Relaxed point defects in Li4Ta3NbO12 (R3)

Each is one defect in a periodic cell, named by the atoms that it adds and removes. Nearby atoms may have rearranged, and its site needn't be the most stable one. Unless it was free, the lattice is the bulk crystal's, which may come from another functional.

One O vacancy (Li16Nb4O47Ta12, charge +2), relaxed in r2SCAN:
79
Lattice="-10.2727 0 0 -5.1364 -8.8964 0 -5.1364 -2.9655 9.2128" pbc="T T T"
Li -10.238 -8.812 0.122
O -6.666 -2.766 0.526
O -4.227 -1.679 0.543
O -12.159 -8.868 0.595
O -7.062 -8.852 0.598
O -14.42 -7.294 0.619
O -9.237 -7.235 0.633
O -11.89 -6.173 0.587
O -6.748 -6.096 0.556
O -4.299 -4.528 0.64
O -9.621 -4.389 0.601
O -11.853 -2.811 0.613
O -9.357 -1.669 0.597
Ta -7.709 -1.478 1.536
Ta -5.187 -6.061 1.63
Ta -10.27 -5.898 1.557
Ta -2.568 -1.481 1.552
Li -12.804 -7.404 2.207
Li -7.809 -7.431 2.205
Li -10.27 -2.953 2.18
Li -5.154 -2.925 2.524
O -13.786 -9.074 2.85
O -8.65 -9.103 2.871
O -5.874 -7.375 2.891
O -10.925 -7.343 2.911
O -13.862 -5.793 2.937
O -8.719 -5.778 2.921
O -11.201 -4.633 2.886
O -6.064 -4.648 2.868
O -8.338 -2.924 2.874
O -3.211 -2.904 2.928
O -11.282 -1.314 2.909
O -6.173 -1.306 2.925
Ta -15.408 -8.875 3.827
Ta -10.277 -8.864 3.843
Ta -12.838 -4.459 3.841
Ta -7.711 -4.455 3.84
Li -7.605 -1.454 4.451
Li -10.267 -5.923 4.562
Li -5.114 -5.882 4.625
Li -2.581 -1.49 4.557
O -14.645 -10.289 5.118
O -9.632 -10.317 5.198
O -16.934 -8.753 5.229
O -11.822 -8.718 5.217
O -14.485 -7.608 5.173
O -9.342 -7.626 5.2
O -12.197 -5.851 5.232
O -7.042 -5.88 5.193
O -14.41 -4.259 5.201
O -9.282 -4.296 5.238
O -6.806 -3.155 5.176
O -11.881 -3.223 5.275
Ta -10.179 -2.816 6.04
Ta -12.844 -7.405 6.144
Ta -7.695 -7.406 6.132
Ta -5.176 -2.933 6.132
Li -13.082 -4.451 6.665
Li -10.275 -8.894 6.773
Li -7.746 -4.458 6.841
Li -15.444 -8.811 6.907
O -16.322 -10.73 7.486
O -11.211 -10.571 7.482
O -8.335 -8.852 7.503
O -13.51 -8.84 7.492
O -16.451 -7.253 7.527
O -11.27 -7.2 7.512
O -13.769 -6.123 7.479
O -8.662 -6.103 7.463
O -5.82 -4.374 7.492
O -8.797 -2.865 7.52
O -13.88 -2.838 7.5
Nb -18.003 -10.412 8.439
Nb -12.864 -10.385 8.44
Nb -15.419 -5.892 8.439
Nb -10.118 -6.224 8.7
Li -17.774 -7.49 9.137
Li -12.876 -7.392 9.135
Li -5.156 -2.981 9.13

One Ta vacancy (Li16Nb4O48Ta11, charge -5), loosely relaxed in r2SCAN:
79
Lattice="-10.2727 0 0 -5.1364 -8.8964 0 -5.1364 -2.9655 9.2128" pbc="T T T"
Li -10.293 -8.884 0.042
Li -7.713 -4.472 0.025
Li -12.82 -4.438 0.042
O -9.175 -7.471 0.543
O -12.147 -6.114 0.539
O -9.495 -4.217 0.542
O -12.157 -8.863 0.614
O -6.969 -8.902 0.604
O -14.495 -7.296 0.598
O -6.793 -6.095 0.614
O -4.488 -4.414 0.609
O -11.876 -2.833 0.611
O -6.722 -2.799 0.6
O -4.206 -1.678 0.608
O -9.349 -1.591 0.6
Ta -5.152 -5.98 1.565
Ta -7.741 -1.451 1.564
Ta -2.528 -1.466 1.562
Li -8.106 -7.328 2.121
Li -12.571 -7.113 2.119
Li -10.143 -3.353 2.129
Li -5.133 -2.962 2.27
O -13.766 -9.1 2.917
O -8.624 -9.112 2.898
O -5.78 -7.363 2.927
O -13.854 -5.774 2.902
O -6.008 -4.623 2.914
O -8.348 -2.907 2.904
O -3.265 -2.886 2.924
O -6.144 -1.383 2.92
O -11.278 -1.328 2.923
O -11.011 -7.481 3.016
O -8.567 -5.789 3.014
O -11.252 -4.524 3.014
Li -10.271 -5.925 3.811
Ta -15.412 -8.903 3.859
Ta -10.299 -8.912 3.859
Ta -7.679 -4.459 3.856
Ta -12.849 -4.423 3.855
Li -5.108 -5.875 4.577
Li -7.67 -1.538 4.575
Li -2.636 -1.485 4.567
O -14.763 -10.329 5.199
O -16.977 -8.738 5.193
O -14.492 -7.622 5.198
O -9.335 -7.621 5.177
O -12.202 -5.896 5.186
O -9.282 -4.272 5.176
O -9.626 -10.335 5.255
O -11.851 -8.79 5.267
O -7.01 -5.867 5.266
O -14.408 -4.291 5.256
O -6.783 -3.172 5.255
O -11.962 -3.134 5.267
Ta -12.832 -7.391 6.148
Ta -10.268 -2.991 6.15
Ta -7.73 -7.412 6.15
Ta -5.137 -2.966 6.286
Li -10.305 -8.986 6.801
Li -12.909 -4.378 6.801
Li -7.61 -4.427 6.798
Li -15.407 -8.894 6.851
O -8.415 -8.846 7.415
O -13.734 -6.09 7.415
O -8.677 -2.862 7.414
O -16.268 -10.559 7.489
O -11.169 -10.582 7.543
O -13.536 -8.803 7.498
O -16.429 -7.322 7.491
O -11.268 -7.275 7.506
O -8.62 -6.12 7.499
O -10.934 -4.396 7.51
O -5.799 -4.384 7.542
O -13.852 -2.835 7.546
Nb -12.98 -10.367 8.506
Nb -17.896 -10.268 8.508
Nb -15.361 -6.059 8.513
Nb -10.276 -5.938 8.477
Li -5.133 -2.962 9.051

One Ta vacancy (Li16Nb4O48Ta11, charge -4, atomic moments summing to 0.8 μB), loosely relaxed in r2SCAN:
79
Lattice="-10.2727 0 0 -5.1364 -8.8964 0 -5.1364 -2.9655 9.2128" pbc="T T T"
Li -7.716 -4.483 0.008
Li -10.289 -8.891 0.05
O -9.195 -7.431 0.523
O -12.158 -8.853 0.602
O -6.984 -8.882 0.615
O -14.405 -7.226 0.58
O -6.758 -6.1 0.606
O -4.479 -4.384 0.618
O -9.508 -4.22 0.554
O -11.876 -2.814 0.596
O -6.727 -2.798 0.586
O -4.209 -1.669 0.607
O -9.342 -1.57 0.583
O -12.27 -6.087 0.671
Ta -5.137 -5.935 1.576
Ta -7.736 -1.459 1.559
Ta -2.537 -1.468 1.562
Li -8.106 -7.351 2.135
Li -10.167 -3.33 2.144
Li -12.62 -7.204 2.22
Li -5.123 -2.95 2.252
O -13.751 -9.092 2.916
O -8.619 -9.113 2.905
O -5.758 -7.357 2.911
O -13.857 -5.769 2.924
O -6.012 -4.617 2.905
O -8.35 -2.907 2.89
O -3.252 -2.875 2.926
O -6.141 -1.383 2.91
O -11.264 -1.33 2.914
O -10.992 -7.48 3.025
O -8.577 -5.803 2.997
O -11.246 -4.524 3.019
Ta -15.408 -8.9 3.847
Ta -7.701 -4.475 3.832
Ta -10.299 -8.919 3.863
Li -10.288 -5.94 3.904
Ta -12.838 -4.419 3.858
Li -7.696 -1.513 4.535
Li -5.105 -5.896 4.573
Li -2.627 -1.483 4.55
O -14.765 -10.325 5.203
O -16.973 -8.731 5.182
O -14.489 -7.624 5.202
O -9.328 -7.631 5.198
O -12.195 -5.885 5.198
O -9.298 -4.285 5.159
O -6.824 -3.151 5.238
O -9.618 -10.347 5.271
O -11.851 -8.794 5.26
O -7.017 -5.859 5.257
O -14.425 -4.279 5.254
O -11.957 -3.124 5.284
Ta -12.827 -7.401 6.146
Ta -10.241 -2.997 6.139
Ta -7.716 -7.41 6.152
Ta -5.224 -2.979 6.227
Li -10.295 -8.985 6.817
Li -15.384 -8.88 6.83
Li -7.626 -4.456 6.825
Li -12.882 -4.439 6.776
O -8.378 -8.874 7.438
O -13.728 -6.098 7.423
O -8.673 -2.861 7.41
O -16.269 -10.524 7.521
O -13.505 -8.804 7.501
O -16.426 -7.325 7.503
O -11.249 -7.27 7.495
O -8.613 -6.123 7.5
O -10.935 -4.374 7.514
O -5.781 -4.375 7.531
O -13.813 -2.857 7.526
O -11.133 -10.597 7.555
Nb -17.947 -10.399 8.404
Nb -12.975 -10.372 8.519
Nb -15.354 -6.064 8.524
Nb -10.277 -5.931 8.465
Li -5.168 -2.963 9.064
Li -7.708 -7.358 9.208

One Nb vacancy (Li16Nb3O48Ta12, charge -5), loosely relaxed in r2SCAN:
79
Lattice="-10.2727 0 0 -5.1364 -8.8964 0 -5.1364 -2.9655 9.2128" pbc="T T T"
O -12.212 -8.896 0.593
O -7.004 -8.803 0.621
O -14.391 -7.324 0.619
O -9.208 -7.192 0.644
O -11.894 -6.221 0.645
O -6.726 -6.133 0.584
O -11.871 -2.759 0.583
O -9.417 -1.664 0.62
O -4.541 -4.485 0.702
O -9.708 -4.376 0.653
O -6.742 -2.717 0.702
O -4.114 -1.699 0.706
Ta -5.074 -5.993 1.591
Ta -10.275 -5.936 1.593
Ta -7.785 -1.5 1.583
Ta -2.539 -1.4 1.589
Li -5.135 -2.963 1.92
Li -12.832 -7.465 2.235
Li -7.662 -7.383 2.233
Li -10.313 -2.944 2.242
O -13.761 -9.082 2.942
O -8.605 -9.057 2.95
O -10.917 -7.366 2.914
O -5.805 -7.377 2.943
O -8.697 -5.776 2.907
O -11.195 -4.646 2.904
O -6.054 -4.644 2.908
O -3.229 -2.921 2.915
O -6.13 -1.333 2.914
O -13.818 -5.812 2.954
O -8.392 -2.918 2.955
O -11.262 -1.342 2.95
Ta -10.304 -8.923 3.874
Ta -7.673 -4.467 3.868
Ta -12.837 -4.405 3.871
Ta -15.408 -8.897 3.978
Li -7.658 -10.325 4.535
Li -15.379 -5.989 4.531
Li -7.771 -1.473 4.526
Li -10.274 -5.931 4.688
O -11.895 -8.757 5.104
O -7.005 -5.919 5.108
O -11.91 -3.118 5.108
O -14.752 -10.323 5.212
O -9.628 -10.331 5.221
O -16.969 -8.755 5.219
O -14.508 -7.618 5.217
O -9.379 -7.62 5.195
O -12.184 -5.86 5.193
O -14.406 -4.284 5.214
O -9.251 -4.314 5.19
O -6.777 -3.172 5.215
Ta -12.739 -7.386 6.232
Ta -7.778 -7.333 6.227
Ta -10.292 -3.069 6.236
Ta -5.139 -2.97 6.205
Li -15.412 -8.895 6.707
Li -10.236 -8.913 6.867
Li -12.868 -4.463 6.861
Li -7.697 -4.41 6.879
O -8.44 -6.053 7.348
O -11.083 -4.284 7.347
O -16.317 -10.486 7.439
O -13.591 -8.887 7.443
O -11.301 -7.467 7.351
O -16.331 -7.318 7.444
O -11.185 -10.574 7.495
O -8.378 -8.881 7.469
O -13.78 -6.094 7.46
O -5.786 -4.393 7.504
O -13.835 -2.818 7.498
O -8.66 -2.814 7.467
Nb -17.905 -10.351 8.452
Nb -12.897 -10.319 8.456
Nb -15.421 -6.018 8.463
Li -11.448 -7.234 9.093
Li -8.537 -6.305 9.094
Li -10.801 -4.231 9.095
Li -5.136 -2.965 9.16

One interstitial O atom (Li16Nb4O49Ta12, charge -2), loosely relaxed in r2SCAN:
81
Lattice="-10.2727 0 0 -5.1364 -8.8964 0 -5.1364 -2.9655 9.2128" pbc="T T T"
O -4.659 -4.426 0.397
O -6.771 -2.796 0.543
O -12.191 -8.862 0.598
O -7.049 -8.889 0.639
O -14.439 -7.292 0.555
O -9.281 -7.3 0.587
O -6.825 -6.151 0.617
O -11.856 -6.147 0.556
Li -12.953 -4.511 0.604
O -9.587 -4.433 0.586
O -11.842 -2.864 0.645
O -9.375 -1.688 0.608
O -4.209 -1.743 0.637
Ta -5.134 -5.952 1.526
Ta -7.713 -1.495 1.533
Ta -10.233 -5.958 1.555
Ta -2.58 -1.533 1.615
Li -7.645 -7.466 2.158
Li -5.057 -2.969 2.24
O -13.714 -5.348 2.299
Li -10.285 -2.973 2.275
Li -12.897 -7.361 2.423
O -13.763 -9.14 2.932
O -8.638 -9.095 2.898
O -10.903 -7.398 2.87
O -5.646 -7.317 2.947
O -8.659 -5.817 2.899
O -11.135 -4.718 2.932
O -6.029 -4.644 2.878
O -8.336 -2.955 2.897
O -6.14 -1.35 2.902
O -11.254 -1.304 2.914
O -3.152 -2.905 2.963
Ta -10.284 -8.908 3.849
Ta -7.662 -4.478 3.839
Ta -15.38 -8.925 3.934
Ta -12.807 -4.651 3.921
O -13.351 -6.578 4.154
Li -2.593 -1.571 4.466
Li -7.695 -1.506 4.522
Li -15.375 -6.085 4.619
Li -10.189 -5.903 4.576
O -17.091 -8.787 5.13
O -14.732 -10.429 5.152
O -9.638 -10.347 5.194
O -11.847 -8.718 5.186
O -9.376 -7.626 5.194
O -7.034 -5.927 5.182
O -14.411 -4.31 5.17
O -9.229 -4.305 5.195
O -6.762 -3.2 5.199
O -11.91 -3.141 5.152
O -14.724 -7.866 5.491
O -11.869 -5.602 5.53
Ta -12.878 -7.271 5.952
Ta -7.717 -7.46 6.149
Ta -10.304 -3.017 6.128
Ta -5.106 -2.984 6.154
Li -10.364 -8.871 6.812
Li -7.703 -4.435 6.793
Li -12.771 -4.469 6.927
Li -15.322 -8.888 6.975
O -16.321 -10.536 7.447
O -11.334 -7.219 7.41
O -13.816 -6.145 7.423
O -8.647 -6.081 7.392
O -11.144 -10.608 7.496
O -8.406 -8.872 7.471
O -13.406 -8.848 7.495
O -16.447 -7.288 7.498
O -5.803 -4.409 7.505
O -13.808 -2.858 7.473
O -8.689 -2.825 7.474
O -10.917 -4.264 7.613
Nb -17.963 -10.375 8.436
Nb -12.833 -10.383 8.42
Nb -15.451 -5.971 8.448
Nb -10.282 -5.952 8.369
Li -12.807 -7.448 9.02
Li -10.25 -3.038 9.161
Li -5.176 -2.992 9.184

One interstitial O atom (Li16Nb4O49Ta12, charge -1, atomic moments summing to 0.9 μB), loosely relaxed in r2SCAN:
81
Lattice="-10.2727 0 0 -5.1364 -8.8964 0 -5.1364 -2.9655 9.2128" pbc="T T T"
O -4.614 -4.427 0.439
O -12.199 -8.852 0.607
O -7.042 -8.88 0.611
O -14.457 -7.284 0.551
O -9.287 -7.299 0.575
O -11.901 -6.148 0.605
O -6.849 -6.144 0.596
O -9.59 -4.437 0.581
O -11.849 -2.86 0.629
O -6.751 -2.79 0.567
O -9.372 -1.697 0.602
O -4.212 -1.719 0.607
Li -12.948 -4.5 0.749
Ta -10.238 -5.962 1.543
Ta -5.166 -5.962 1.526
Ta -7.718 -1.488 1.535
Ta -2.577 -1.502 1.577
Li -7.694 -7.447 2.188
Li -10.275 -2.966 2.238
Li -5.108 -2.976 2.227
Li -12.814 -7.382 2.333
O -13.819 -5.421 2.453
O -6.082 -4.629 2.845
O -13.757 -9.101 2.928
O -8.624 -9.122 2.897
O -10.857 -7.416 2.862
O -8.69 -5.806 2.903
O -11.163 -4.698 2.904
O -8.365 -2.927 2.908
O -3.154 -2.93 2.918
O -6.149 -1.354 2.91
O -11.256 -1.309 2.889
O -5.675 -7.312 2.95
Ta -7.685 -4.455 3.831
Ta -15.391 -8.927 3.904
Ta -10.28 -8.929 3.853
Ta -12.802 -4.543 3.915
O -12.997 -6.55 4.209
Li -10.147 -5.944 4.517
Li -7.697 -1.505 4.521
Li -2.582 -1.526 4.468
Li -15.433 -6.047 4.641
O -17.054 -8.775 5.142
O -14.752 -10.384 5.176
O -9.61 -10.38 5.179
O -11.818 -8.755 5.222
O -9.367 -7.647 5.19
O -7.062 -5.913 5.177
O -14.395 -4.358 5.189
O -9.251 -4.286 5.191
O -6.761 -3.204 5.193
O -11.921 -3.129 5.15
O -14.664 -7.775 5.399
O -11.814 -5.663 5.527
Ta -7.716 -7.451 6.147
Ta -12.857 -7.351 6.052
Ta -10.297 -3.001 6.145
Ta -5.109 -2.997 6.146
Li -10.333 -8.885 6.824
Li -7.706 -4.446 6.779
Li -15.357 -8.893 6.864
Li -12.83 -4.464 6.986
O -13.795 -6.151 7.438
O -8.655 -6.089 7.391
O -11.165 -10.616 7.472
O -16.328 -10.55 7.47
O -13.443 -8.862 7.455
O -8.408 -8.874 7.458
O -16.428 -7.299 7.469
O -11.343 -7.258 7.471
O -5.797 -4.421 7.496
O -13.83 -2.854 7.488
O -8.709 -2.834 7.477
O -10.947 -4.316 7.555
Nb -17.979 -10.36 8.435
Nb -12.84 -10.385 8.412
Nb -15.46 -5.985 8.443
Nb -10.264 -5.959 8.401
Li -12.813 -7.423 9.081
Li -10.28 -3.008 9.157
Li -5.148 -3.001 9.157

One interstitial Ta atom (Li16Nb4O48Ta13, charge +5), loosely relaxed in r2SCAN:
81
Lattice="-10.2727 0 0 -5.1364 -8.8964 0 -5.1364 -2.9655 9.2128" pbc="T T T"
Li -5.245 -8.814 0.02
Li -7.771 -4.465 0.024
O -12.175 -8.832 0.604
O -7.142 -8.801 0.611
O -14.412 -7.19 0.591
O -9.354 -7.127 0.594
O -6.8 -6.076 0.58
O -11.96 -5.96 0.603
O -9.72 -4.399 0.611
O -4.388 -4.392 0.614
O -11.999 -2.873 0.59
O -6.753 -2.817 0.611
O -4.272 -1.67 0.596
O -9.394 -1.632 0.628
Ta -5.228 -5.989 1.632
Ta -7.707 -1.469 1.633
Ta -2.714 -1.355 1.63
Ta -10.176 -5.874 1.82
Li -7.738 -7.394 2.187
Li -12.885 -7.342 2.319
Li -10.32 -2.942 2.292
Li -5.139 -2.944 2.31
O -13.776 -9.049 2.85
O -11.299 -1.31 2.822
O -8.688 -9.041 2.901
O -5.85 -7.353 2.86
O -10.991 -7.341 2.911
O -13.888 -5.717 2.902
O -6.092 -4.61 2.883
O -8.387 -2.889 2.89
O -3.243 -2.864 2.922
O -6.171 -1.308 2.904
O -8.672 -5.777 2.97
O -11.217 -4.601 2.96
Ta -15.432 -8.91 3.758
Ta -10.354 -8.868 3.896
Ta -12.904 -4.407 3.879
Ta -7.681 -4.356 3.906
Li -12.888 -10.333 4.624
Li -5.126 -5.892 4.593
Li -2.618 -1.485 4.579
Li -10.358 -5.846 4.766
O -14.808 -10.278 5.14
O -9.659 -10.274 5.223
O -17.007 -8.717 5.155
O -11.888 -8.731 5.199
O -14.544 -7.612 5.161
O -9.407 -7.567 5.214
O -12.273 -5.856 5.222
O -7.049 -5.834 5.231
O -14.455 -4.244 5.206
O -9.286 -4.242 5.226
O -11.962 -3.136 5.232
O -6.836 -3.101 5.192
Ta -7.732 -7.386 6.028
Ta -12.905 -7.412 6.12
Ta -10.296 -2.899 6.119
Ta -5.189 -2.918 6.133
Li -15.459 -8.866 6.391
Li -12.876 -4.429 6.7
Li -10.285 -8.859 6.932
Li -7.774 -4.417 6.949
O -11.206 -10.545 7.506
O -16.322 -10.435 7.51
O -13.646 -8.793 7.511
O -11.322 -7.244 7.49
O -13.772 -6.08 7.477
O -5.854 -4.358 7.513
O -11.007 -4.33 7.475
O -13.873 -2.838 7.476
O -8.778 -2.773 7.516
O -8.329 -8.747 7.623
O -16.493 -7.278 7.626
O -8.62 -6.188 7.615
Nb -12.866 -10.35 8.42
Nb -10.483 -5.828 8.439
Nb -17.998 -10.553 8.476
Li -15.367 -8.858 8.458
Nb -15.299 -5.765 8.481
Ta -7.745 -7.399 9.074
Li -15.361 -11.789 9.209

One interstitial Nb atom (Li16Nb5O48Ta12, charge +5), loosely relaxed in r2SCAN:
81
Lattice="-10.2727 0 0 -5.1364 -8.8964 0 -5.1364 -2.9655 9.2128" pbc="T T T"
Li -10.23 -8.819 0.002
Li -5.241 -8.824 0.015
Li -7.764 -4.463 0.021
O -12.181 -8.831 0.606
O -7.139 -8.799 0.61
O -14.414 -7.19 0.585
O -9.352 -7.13 0.595
O -6.804 -6.076 0.583
O -11.948 -5.981 0.598
O -9.716 -4.401 0.609
O -4.415 -4.381 0.608
O -11.986 -2.86 0.581
O -6.754 -2.812 0.608
O -4.273 -1.666 0.594
O -9.394 -1.64 0.628
Ta -5.233 -5.996 1.627
Ta -7.713 -1.472 1.63
Ta -2.719 -1.35 1.629
Ta -10.166 -5.873 1.818
Li -7.738 -7.395 2.187
Li -12.883 -7.352 2.319
Li -10.312 -2.94 2.288
Li -5.15 -2.942 2.307
O -11.302 -1.311 2.823
O -13.781 -9.05 2.851
O -8.687 -9.035 2.902
O -5.856 -7.354 2.865
O -10.987 -7.337 2.915
O -13.884 -5.717 2.888
O -11.218 -4.6 2.945
O -6.089 -4.614 2.887
O -8.382 -2.891 2.893
O -3.245 -2.867 2.909
O -6.17 -1.303 2.903
O -8.666 -5.781 2.975
Ta -15.434 -8.921 3.769
Ta -10.359 -8.866 3.904
Ta -12.903 -4.406 3.872
Ta -7.676 -4.356 3.914
Li -12.89 -10.331 4.612
Li -5.13 -5.894 4.601
Li -2.617 -1.485 4.593
Li -10.353 -5.854 4.771
O -14.806 -10.281 5.144
O -9.657 -10.277 5.219
O -17.009 -8.714 5.157
O -11.891 -8.73 5.198
O -14.544 -7.61 5.159
O -9.403 -7.572 5.22
O -12.272 -5.856 5.215
O -7.054 -5.832 5.237
O -14.455 -4.242 5.2
O -9.289 -4.243 5.222
O -11.96 -3.134 5.223
O -6.834 -3.097 5.196
Ta -7.728 -7.386 6.047
Ta -12.91 -7.409 6.122
Ta -10.299 -2.903 6.122
Ta -5.184 -2.917 6.136
Li -15.458 -8.864 6.399
Li -12.876 -4.429 6.697
Li -10.285 -8.853 6.932
Li -7.771 -4.422 6.95
O -11.205 -10.543 7.502
O -16.322 -10.436 7.506
O -13.644 -8.794 7.507
O -11.325 -7.241 7.487
O -13.769 -6.077 7.473
O -5.849 -4.353 7.51
O -11.013 -4.326 7.472
O -13.869 -2.841 7.472
O -8.776 -2.774 7.512
O -8.328 -8.748 7.616
O -16.485 -7.275 7.618
O -8.628 -6.184 7.608
Nb -12.865 -10.348 8.421
Nb -10.478 -5.827 8.429
Nb -17.997 -10.545 8.468
Li -15.371 -8.865 8.466
Nb -15.306 -5.776 8.467
Nb -7.751 -7.404 9.122

One interstitial Nb atom (Li16Nb5O48Ta12, charge +4, atomic moments summing to 0.9 μB), loosely relaxed in r2SCAN:
81
Lattice="-10.2727 0 0 -5.1364 -8.8964 0 -5.1364 -2.9655 9.2128" pbc="T T T"
Li -5.237 -8.836 0.03
Li -7.781 -4.437 0
O -12.183 -8.832 0.597
O -7.137 -8.767 0.636
O -14.415 -7.201 0.587
O -9.355 -7.14 0.599
O -6.805 -6.054 0.578
O -11.935 -6.023 0.581
O -9.747 -4.411 0.61
O -4.411 -4.363 0.621
O -11.947 -2.753 0.646
O -6.738 -2.819 0.622
O -9.366 -1.627 0.606
O -4.283 -1.637 0.609
Ta -5.204 -5.928 1.578
Ta -7.722 -1.467 1.604
Ta -2.719 -1.343 1.632
Ta -10.181 -5.898 1.824
Li -7.703 -7.383 2.206
Li -12.899 -7.358 2.295
Li -10.339 -2.922 2.278
Li -5.151 -2.934 2.287
O -11.304 -1.288 2.843
O -13.77 -9.054 2.857
O -8.693 -9.02 2.933
O -11.004 -7.338 2.923
O -5.819 -7.326 2.856
O -13.878 -5.717 2.893
O -11.225 -4.601 2.944
O -6.094 -4.607 2.893
O -8.394 -2.896 2.884
O -3.254 -2.847 2.937
O -6.176 -1.306 2.916
O -8.674 -5.784 2.972
Ta -15.434 -8.889 3.759
Ta -10.37 -8.878 3.916
Ta -12.909 -4.4 3.87
Ta -7.685 -4.35 3.907
Li -12.902 -10.317 4.605
Li -5.145 -5.908 4.563
Li -2.619 -1.487 4.584
Li -10.361 -5.855 4.783
O -14.812 -10.28 5.149
O -17.02 -8.717 5.131
O -9.668 -10.286 5.228
O -11.897 -8.719 5.219
O -14.547 -7.605 5.169
O -9.421 -7.566 5.23
O -12.278 -5.848 5.227
O -7.069 -5.845 5.223
O -14.469 -4.253 5.195
O -9.292 -4.244 5.22
O -11.964 -3.138 5.233
O -6.843 -3.102 5.2
Ta -7.737 -7.403 6.043
Ta -10.3 -2.902 6.127
Ta -5.188 -2.935 6.144
Ta -12.925 -7.387 6.15
Li -15.469 -8.874 6.393
Li -12.867 -4.454 6.736
Li -10.292 -8.859 6.921
Li -7.78 -4.426 6.922
O -11.199 -10.552 7.511
O -16.321 -10.455 7.504
O -13.643 -8.805 7.515
O -16.428 -7.315 7.529
O -11.318 -7.243 7.495
O -13.762 -6.092 7.51
O -10.971 -4.353 7.478
O -5.87 -4.367 7.505
O -13.874 -2.862 7.469
O -8.762 -2.772 7.508
O -8.349 -8.792 7.576
O -8.59 -6.181 7.612
Nb -18.021 -10.527 8.449
Nb -12.857 -10.352 8.432
Li -15.357 -8.892 8.463
Nb -10.443 -5.86 8.455
Nb -15.367 -5.81 8.481
Nb -17.907 -7.392 9.076
Li -15.384 -11.79 9.207

O in place of one Li atom (Li15Nb4O49Ta12, charge +1), loosely relaxed in r2SCAN:
80
Lattice="-10.2727 0 0 -5.1364 -8.8964 0 -5.1364 -2.9655 9.2128" pbc="T T T"
O -4.404 -4.542 0.431
O -12.164 -8.923 0.559
O -7.052 -8.859 0.598
O -14.414 -7.377 0.551
O -9.286 -7.272 0.588
O -11.937 -6.182 0.62
O -6.755 -6.165 0.578
O -9.624 -4.413 0.601
O -11.847 -2.8 0.593
O -9.316 -1.701 0.618
O -4.22 -1.663 0.555
O -6.624 -2.992 0.931
Ta -5.063 -6.009 1.445
Ta -10.272 -5.953 1.544
Ta -2.615 -1.497 1.553
Ta -7.785 -1.332 1.687
O -5.832 -3.273 2.146
Li -7.684 -7.397 2.189
Li -10.321 -2.957 2.183
Li -12.766 -7.329 2.275
O -6.188 -4.574 2.668
O -8.635 -9.075 2.88
O -13.815 -8.981 2.861
O -5.779 -7.272 2.935
O -8.684 -5.769 2.879
O -13.874 -5.734 2.851
O -11.195 -4.649 2.888
O -3.102 -2.857 2.945
O -11.251 -1.267 2.861
O -10.892 -7.292 2.957
O -8.408 -2.879 2.956
O -6.297 -1.096 3.002
Ta -12.843 -4.434 3.826
Ta -15.475 -8.859 3.865
Ta -10.245 -8.858 3.88
Ta -7.899 -4.413 3.941
Li -15.358 -5.966 4.549
Li -10.367 -5.968 4.519
Li -2.586 -1.515 4.502
Li -12.799 -10.333 4.66
O -7.02 -5.869 5.131
O -14.779 -10.334 5.177
O -9.613 -10.319 5.184
O -17.005 -8.746 5.167
O -14.502 -7.631 5.239
O -9.354 -7.564 5.234
O -12.224 -5.87 5.197
O -14.432 -4.303 5.152
O -9.339 -4.331 5.202
O -11.934 -3.182 5.227
O -6.796 -3.193 5.183
O -11.796 -8.699 5.287
Ta -7.679 -7.385 6.111
Ta -5.125 -2.969 6.104
Ta -12.843 -7.394 6.176
Ta -10.317 -2.928 6.183
Li -10.295 -8.869 6.848
Li -12.813 -4.465 6.817
Li -15.362 -8.866 6.861
Li -7.634 -4.403 6.891
O -8.557 -6.08 7.449
O -13.816 -2.829 7.439
O -16.283 -10.558 7.49
O -11.178 -10.592 7.46
O -13.484 -8.831 7.53
O -8.328 -8.843 7.47
O -16.41 -7.264 7.48
O -13.729 -6.106 7.527
O -10.933 -4.405 7.539
O -5.756 -4.371 7.507
O -8.696 -2.838 7.455
O -11.303 -7.21 7.556
Nb -17.981 -10.39 8.399
Nb -12.827 -10.414 8.436
Nb -10.157 -5.943 8.434
Nb -15.401 -5.938 8.45
Li -5.17 -3.039 9.111
Li -17.888 -7.452 9.165
Li -12.861 -7.524 9.151
Li -10.276 -2.985 9.185
